Relaxed crystal structures

RbTiTaO5 (Pnma), relaxed in r2SCAN:
{"group": "Pnma", "cell": {"a": 6.447, "b": 3.806, "c": 19.098}, "sites": [["Rb", "4c", 0.2133, 0.25, 0.196], ["Ti", "4c", 0.181, 0.25, 0.5333], ["Ta", "4c", 0.2271, 0.25, 0.8949], ["O", "4c", 0.0336, 0.25, 0.6159], ["O", "4c", 0.159, 0.25, 0.8039], ["O", "4c", 0.2624, 0.25, 0.4229], ["O", "4c", 0.3539, 0.25, 0.0089], ["O", "4c", 0.4348, 0.25, 0.5697]]}

KTiTaO5 (Pnma), relaxed in PBEsol:
{"group": "Pnma", "cell": {"a": 6.406, "b": 3.784, "c": 18.465}, "sites": [["K", "4c", 0.2175, 0.25, 0.1955], ["Ti", "4c", 0.18, 0.25, 0.5341], ["Ta", "4c", 0.2276, 0.25, 0.8908], ["O", "4c", 0.0358, 0.25, 0.6203], ["O", "4c", 0.1566, 0.25, 0.7966], ["O", "4c", 0.2613, 0.25, 0.4202], ["O", "4c", 0.3548, 0.25, 0.009], ["O", "4c", 0.4354, 0.25, 0.5717]]}
